Relaxed structures: P-3m1 La2O2Se(01-11) on Fd-3m Ge(100)

2 cells of La2O2Se(01-11) on 4 of Ge(100), with [2-1-10] along [011]; the film is strained by +0.3% and −1.8% in the plane and +0.8% along its normal. The learned potential PET-MAD placed the film on the substrate, for up to three pairs of terminations. DFT then relaxed up to 6 Å on each side of the interface, with the rest of the substrate held and the rest of the film rigid, and the same atoms of each slab alone.

The interface (64 Ge, 8 H, 24 La, 24 O and 12 Se atoms), relaxed in r2SCAN+rVV10:
132
Lattice="4.0008 0 0 0 16.0032 0 0 0 56" pbc="T T F"
H 1.194 2.016 7.475
H 2.812 2.007 7.481
H 1.194 6.016 7.475
H 2.812 6.008 7.481
H 1.194 10.017 7.475
H 2.812 10.009 7.481
H 1.194 14.018 7.475
H 2.812 14.01 7.481
Ge 0.005 2.009 8.42
Ge 0.005 6.01 8.42
Ge 0.005 10.011 8.42
Ge 0.005 14.011 8.42
Ge 0.003 0.008 9.797
Ge 0.003 4.009 9.797
Ge 0.003 8.01 9.797
Ge 0.003 12.011 9.797
Ge 2.004 0.005 11.206
Ge 2.004 4.005 11.206
Ge 2.004 8.006 11.206
Ge 2.004 12.007 11.206
Ge 2.001 2.005 12.627
Ge 2.001 6.005 12.627
Ge 2.001 10.006 12.627
Ge 2.001 14.007 12.627
Ge 0 2 14.044
Ge 0 6.001 14.044
Ge 0 10.002 14.044
Ge 0 14.003 14.044
Ge 0 0 15.459
Ge 0 4.001 15.459
Ge 0 8.002 15.459
Ge 0 12.002 15.459
Ge 2 0 16.873
Ge 2 4.001 16.873
Ge 2 8.002 16.873
Ge 2 12.002 16.873
Ge 2 2 18.288
Ge 2 6.001 18.288
Ge 2 10.002 18.288
Ge 2 14.003 18.288
Ge 0 2 19.702
Ge 0 6.001 19.702
Ge 0 10.002 19.702
Ge 0 14.003 19.702
Ge 0 0 21.116
Ge 0 4.001 21.116
Ge 0 8.002 21.116
Ge 0 12.002 21.116
Ge 2 0 22.531
Ge 2 4.001 22.531
Ge 2 8.002 22.531
Ge 2 12.002 22.531
Ge 2 2 23.945
Ge 2 6.001 23.945
Ge 2 10.002 23.945
Ge 2 14.003 23.945
Ge 0.021 2.015 25.372
Ge 0.011 5.988 25.36
Ge 3.979 10.014 25.373
Ge 3.989 13.991 25.361
Ge 3.869 7.992 26.75
Ge 0.131 15.996 26.748
Ge 0.158 4.011 26.818
Ge 3.843 12.011 26.816
Ge 2.154 0.007 28.177
Ge 1.845 8.009 28.178
Ge 2.194 4.053 28.27
Ge 1.806 12.055 28.27
Ge 1.614 2.008 29.543
Ge 2.385 10.011 29.544
Ge 2.615 6.105 29.6
Ge 1.383 14.107 29.6
O 2.81 1.414 31.149
O 1.187 9.416 31.148
La 0.793 0.316 31.855
Se 1.155 5.921 31.924
La 3.202 8.317 31.855
Se 2.84 13.923 31.924
La 3.023 3.556 32.083
La 0.971 11.557 32.082
O 0.921 2.499 32.971
O 3.075 10.5 32.971
O 3.063 7.84 34.234
O 0.932 15.841 34.234
La 1.051 6.755 35.009
La 2.942 14.756 35.008
Se 3.011 4.381 35.116
Se 0.983 12.383 35.115
La 0.971 2.007 35.31
La 3.024 10.009 35.31
O 2.964 0.897 36.103
O 1.032 8.899 36.103
O 0.994 6.276 37.395
O 2.995 14.278 37.395
La 2.995 5.18 38.184
La 0.994 13.182 38.184
Se 0.996 2.797 38.333
Se 2.996 10.799 38.333
La 3 0.408 38.485
La 1 8.41 38.485
O 2.999 7.315 39.276
O 0.999 15.317 39.276
O 2.995 4.71 40.586
O 0.994 12.712 40.586
La 0.994 3.614 41.374
La 2.995 11.616 41.374
Se 2.996 1.231 41.523
Se 0.996 9.233 41.523
La 3 6.844 41.675
La 1 14.846 41.675
O 0.999 5.749 42.466
O 2.999 13.751 42.466
O 0.994 3.144 43.776
O 2.995 11.146 43.776
La 2.994 2.047 44.511
La 0.993 10.049 44.511
Se 2.994 7.652 44.678
Se 0.994 15.654 44.678
La 0.996 5.285 44.882
La 2.996 13.287 44.882
O 2.998 4.191 45.651
O 0.997 12.192 45.651
O 2.997 1.523 46.817
O 0.997 9.524 46.817
La 0.993 0.482 47.601
La 2.994 8.483 47.601
La 2.997 3.662 47.997
Se 0.995 6.132 48.029
La 0.996 11.664 47.997
Se 2.995 14.134 48.029
O 0.998 2.582 48.551
O 2.998 10.584 48.551

The strained slab of P-3m1 La2O2Se(01-11) alone (24 La, 24 O and 12 Se atoms), relaxed in r2SCAN+rVV10:
60
Lattice="4.0008 0 0 0 16.0032 0 0 0 30.24" pbc="T T F"
O 2.993 1.498 6.47
O 0.993 9.5 6.47
La 0.993 0.417 7.027
Se 0.992 5.955 7.004
La 2.993 8.419 7.027
Se 2.992 13.956 7.005
La 2.993 3.603 7.415
La 0.993 11.605 7.415
O 0.993 2.561 8.202
O 2.993 10.562 8.202
O 2.994 7.88 9.381
O 0.993 15.882 9.381
La 0.993 6.785 10.146
La 2.994 14.787 10.146
Se 2.993 4.412 10.356
Se 0.993 12.413 10.356
La 0.994 2.026 10.521
La 2.994 10.028 10.521
O 2.994 0.918 11.279
O 0.994 8.92 11.279
O 0.991 6.317 12.581
O 2.991 14.319 12.581
La 2.991 5.221 13.37
La 0.991 13.223 13.37
Se 0.992 2.838 13.519
Se 2.993 10.84 13.519
La 2.996 0.45 13.671
La 0.996 8.451 13.671
O 2.995 7.356 14.462
O 0.995 15.358 14.462
O 2.991 4.751 15.772
O 0.991 12.753 15.772
La 0.991 3.655 16.56
La 2.991 11.657 16.56
Se 2.993 1.272 16.709
Se 0.992 9.274 16.709
La 2.996 6.885 16.861
La 0.996 14.887 16.861
O 0.995 5.79 17.652
O 2.995 13.792 17.652
O 0.991 3.185 18.962
O 2.991 11.187 18.962
La 2.99 2.088 19.697
La 0.99 10.09 19.697
Se 2.991 7.694 19.865
Se 0.99 15.695 19.865
La 0.992 5.326 20.068
La 2.993 13.328 20.068
O 2.994 4.232 20.837
O 0.994 12.233 20.837
O 2.993 1.564 22.003
O 0.993 9.565 22.003
La 0.99 0.523 22.788
La 2.99 8.524 22.788
La 2.993 3.703 23.183
Se 0.991 6.173 23.215
La 0.992 11.705 23.183
Se 2.991 14.175 23.215
O 0.994 2.623 23.738
O 2.994 10.625 23.738
